Relaxed surfaces of MnAl2Si (P63/mmc)

Miller indices refer to the conventional cell with roughly a = 4.0 Å, c = 8.0 Å. A slab's termination, or an adsorbate's site, needn't be the most stable one. Unless it was free, the lattice is the bulk crystal's, which may come from another functional.

A (10-10) slab with H added as an adsorbate (Al32HMn16Si16, net moment 2.2 μB), relaxed in r2SCAN with the first 34 atoms held:
65
Lattice="-8.0156 0 0 -4.0078 -7.9437 0 0 0 27.9897" pbc="T T F"
Si -8.016 -5.958 5.869
Si -4.008 -5.958 5.869
Al -6.012 -3.38 6.911
Al -2.004 -3.38 6.911
Al -6.012 -0.592 6.911
Al -2.004 -0.592 6.911
Mn -10.019 -5.958 6.962
Mn -6.012 -5.958 6.962
Mn -8.016 -1.986 8.034
Mn -4.008 -1.986 8.034
Al -8.016 -7.307 8.097
Al -4.008 -7.307 8.097
Al -8.016 -4.609 8.097
Al -4.008 -4.609 8.097
Si -10.019 -5.958 9.317
Si -6.012 -5.958 9.317
Si -6.012 -1.986 9.336
Si -2.004 -1.986 9.336
Mn -8.016 -5.958 10.433
Mn -4.008 -5.958 10.433
Al -8.016 -3.347 10.452
Al -4.008 -3.347 10.452
Al -8.016 -0.625 10.452
Al -4.008 -0.625 10.452
Al -10.019 -7.301 11.602
Al -6.012 -7.301 11.602
Al -10.019 -4.614 11.602
Al -6.012 -4.614 11.602
Mn -6.012 -1.986 11.596
Mn -2.004 -1.986 11.596
Si -8.016 -5.958 12.738
Si -4.008 -5.958 12.738
Si -8.016 -1.986 12.751
Si -4.008 -1.986 12.751
Mn -10.019 -5.958 13.904
Mn -6.011 -5.958 13.892
Al -6.011 -3.33 13.887
Al -2.001 -3.329 13.889
Al -6.009 -0.643 13.889
Al -2.003 -0.642 13.887
Al -8.008 -7.314 15.037
Al -4.006 -7.315 15.032
Al -8.008 -4.602 15.037
Al -4.006 -4.601 15.032
Mn -8.019 -1.99 15.051
Mn -4.011 -1.981 15.051
Si -9.999 -5.958 16.175
Si -6.004 -5.958 16.154
Si -6.016 -1.982 16.164
Si -2.009 -1.989 16.164
Al -4.022 -3.313 17.35
Al -8.03 -0.659 17.35
Al -8.022 -3.355 17.384
Al -4.014 -0.617 17.384
Mn -7.97 -5.958 17.479
Mn -4.011 -5.958 17.46
Al -5.984 -7.371 18.547
Al -5.984 -4.545 18.547
Mn -6.015 -1.967 18.52
Mn -2.007 -2.004 18.52
Al -10.083 -7.339 18.551
Al -10.083 -4.576 18.551
H -8.784 -5.958 18.98
Si -8.021 -1.985 19.59
Si -4.013 -1.987 19.59

A (10-10) slab with H added as an adsorbate (Al32HMn16Si16, net moment 3.6 μB), relaxed in r2SCAN with the first 34 atoms held:
65
Lattice="-8.0156 0 0 -4.0078 -7.9437 0 0 0 27.9897" pbc="T T F"
Si -8.016 -5.958 5.869
Si -4.008 -5.958 5.869
Al -6.012 -3.38 6.911
Al -2.004 -3.38 6.911
Al -6.012 -0.592 6.911
Al -2.004 -0.592 6.911
Mn -10.019 -5.958 6.962
Mn -6.012 -5.958 6.962
Mn -8.016 -1.986 8.034
Mn -4.008 -1.986 8.034
Al -8.016 -7.307 8.097
Al -4.008 -7.307 8.097
Al -8.016 -4.609 8.097
Al -4.008 -4.609 8.097
Si -10.019 -5.958 9.317
Si -6.012 -5.958 9.317
Si -6.012 -1.986 9.336
Si -2.004 -1.986 9.336
Mn -8.016 -5.958 10.433
Mn -4.008 -5.958 10.433
Al -8.016 -3.347 10.452
Al -4.008 -3.347 10.452
Al -8.016 -0.625 10.452
Al -4.008 -0.625 10.452
Al -10.019 -7.301 11.602
Al -6.012 -7.301 11.602
Al -10.019 -4.614 11.602
Al -6.012 -4.614 11.602
Mn -6.012 -1.986 11.596
Mn -2.004 -1.986 11.596
Si -8.016 -5.958 12.738
Si -4.008 -5.958 12.738
Si -8.016 -1.986 12.751
Si -4.008 -1.986 12.751
Mn -10.019 -5.953 13.896
Mn -6.012 -5.948 13.889
Al -6.012 -3.318 13.892
Al -2.004 -3.315 13.896
Al -6.012 -0.638 13.897
Al -2.004 -0.637 13.896
Al -8.022 -4.605 15
Al -4.001 -4.605 15
Al -8.013 -7.32 15.054
Al -4.01 -7.32 15.054
Mn -8.025 -1.983 15.059
Mn -3.998 -1.983 15.059
Si -6.012 -5.929 16.139
Si -10.019 -5.959 16.156
Si -6.012 -1.985 16.181
Si -2.004 -1.958 16.227
Al -8.024 -3.349 17.313
Al -4 -3.349 17.313
Al -7.992 -0.672 17.408
Al -4.031 -0.672 17.408
Mn -8.017 -5.971 17.459
Mn -4.006 -5.971 17.459
Al -6.012 -7.325 18.484
Mn -6.012 -2.017 18.51
Al -10.019 -7.37 18.574
Al -10.019 -4.553 18.572
Al -6.012 -4.546 18.573
Mn -2.004 -1.944 18.601
Si -7.978 -2.161 19.552
Si -4.045 -2.161 19.552
H -2.004 -0.763 19.722

A (10-10) slab with N added as an adsorbate (Al32Mn16NSi16, net moment 4.8 μB), relaxed in r2SCAN with the first 34 atoms held:
65
Lattice="-8.0156 0 0 -4.0078 -7.9437 0 0 0 27.9897" pbc="T T F"
Si -8.016 -5.958 5.869
Si -4.008 -5.958 5.869
Al -6.012 -3.38 6.911
Al -2.004 -3.38 6.911
Al -6.012 -0.592 6.911
Al -2.004 -0.592 6.911
Mn -10.019 -5.958 6.962
Mn -6.012 -5.958 6.962
Mn -8.016 -1.986 8.034
Mn -4.008 -1.986 8.034
Al -8.016 -7.307 8.097
Al -4.008 -7.307 8.097
Al -8.016 -4.609 8.097
Al -4.008 -4.609 8.097
Si -10.019 -5.958 9.317
Si -6.012 -5.958 9.317
Si -6.012 -1.986 9.336
Si -2.004 -1.986 9.336
Mn -8.016 -5.958 10.433
Mn -4.008 -5.958 10.433
Al -8.016 -3.347 10.452
Al -4.008 -3.347 10.452
Al -8.016 -0.625 10.452
Al -4.008 -0.625 10.452
Al -10.019 -7.301 11.602
Al -6.012 -7.301 11.602
Al -10.019 -4.614 11.602
Al -6.012 -4.614 11.602
Mn -6.012 -1.986 11.596
Mn -2.004 -1.986 11.596
Si -8.016 -5.958 12.738
Si -4.008 -5.958 12.738
Si -8.016 -1.986 12.751
Si -4.008 -1.986 12.751
Mn -10.036 -5.958 13.921
Mn -6.002 -5.958 13.925
Al -6.015 -3.325 13.897
Al -1.999 -3.329 13.89
Al -6.007 -0.643 13.89
Al -2.007 -0.646 13.897
Al -8.023 -7.314 15.037
Al -4.017 -7.32 15.017
Al -8.023 -4.601 15.037
Al -4.017 -4.596 15.017
Mn -7.992 -1.985 15.047
Mn -3.984 -1.987 15.047
Si -10.093 -5.958 16.2
Si -6.007 -5.958 16.21
Si -5.982 -1.959 16.194
Si -1.975 -2.013 16.194
Al -3.996 -3.313 17.342
Al -8.003 -0.658 17.342
Mn -8.057 -5.958 17.411
Al -7.941 -3.338 17.361
Al -3.933 -0.634 17.361
Mn -4.041 -5.958 17.765
Mn -5.974 -1.979 18.509
Mn -1.966 -1.993 18.509
Al -9.944 -7.415 18.577
Al -9.944 -4.501 18.577
Al -5.995 -7.532 18.851
Al -5.995 -4.384 18.851
N -5.241 -5.958 19.313
Si -7.982 -1.964 19.544
Si -3.974 -2.007 19.544

A (10-10) slab with N added as an adsorbate (Al32Mn16NSi16, net moment 4.6 μB), relaxed in r2SCAN with the first 34 atoms held:
65
Lattice="-8.0156 0 0 -4.0078 -7.9437 0 0 0 27.9897" pbc="T T F"
Si -8.016 -5.958 5.869
Si -4.008 -5.958 5.869
Al -6.012 -3.38 6.911
Al -2.004 -3.38 6.911
Al -6.012 -0.592 6.911
Al -2.004 -0.592 6.911
Mn -10.019 -5.958 6.962
Mn -6.012 -5.958 6.962
Mn -8.016 -1.986 8.034
Mn -4.008 -1.986 8.034
Al -8.016 -7.307 8.097
Al -4.008 -7.307 8.097
Al -8.016 -4.609 8.097
Al -4.008 -4.609 8.097
Si -10.019 -5.958 9.317
Si -6.012 -5.958 9.317
Si -6.012 -1.986 9.336
Si -2.004 -1.986 9.336
Mn -8.016 -5.958 10.433
Mn -4.008 -5.958 10.433
Al -8.016 -3.347 10.452
Al -4.008 -3.347 10.452
Al -8.016 -0.625 10.452
Al -4.008 -0.625 10.452
Al -10.019 -7.301 11.602
Al -6.012 -7.301 11.602
Al -10.019 -4.614 11.602
Al -6.012 -4.614 11.602
Mn -6.012 -1.986 11.596
Mn -2.004 -1.986 11.596
Si -8.016 -5.958 12.738
Si -4.008 -5.958 12.738
Si -8.016 -1.986 12.751
Si -4.008 -1.986 12.751
Mn -10.019 -5.958 13.847
Al -6.012 -3.313 13.886
Al -2.004 -3.326 13.896
Al -2.004 -0.659 13.886
Al -6.012 -0.646 13.896
Mn -6.012 -5.958 14.004
Al -8.001 -7.317 15.022
Al -4.022 -7.317 15.022
Al -8.001 -4.598 15.022
Al -4.022 -4.598 15.022
Mn -8.016 -1.986 15.071
Mn -4.008 -1.986 15.071
Si -10.019 -5.958 16.057
Si -6.012 -2.022 16.214
Si -2.004 -1.95 16.214
Si -6.012 -5.958 16.322
Al -8.029 -3.337 17.374
Al -3.994 -3.337 17.374
Al -8.002 -0.635 17.374
Al -4.021 -0.635 17.374
Mn -8.321 -5.958 17.715
Mn -3.703 -5.958 17.715
Mn -6.012 -2.109 18.543
Mn -2.004 -1.863 18.543
Al -6.012 -7.279 18.646
Al -6.012 -4.637 18.646
Al -10.019 -7.746 18.971
N -10.019 -5.958 19.012
Al -10.019 -4.169 18.971
Si -8.016 -1.986 19.579
Si -4.008 -1.986 19.579
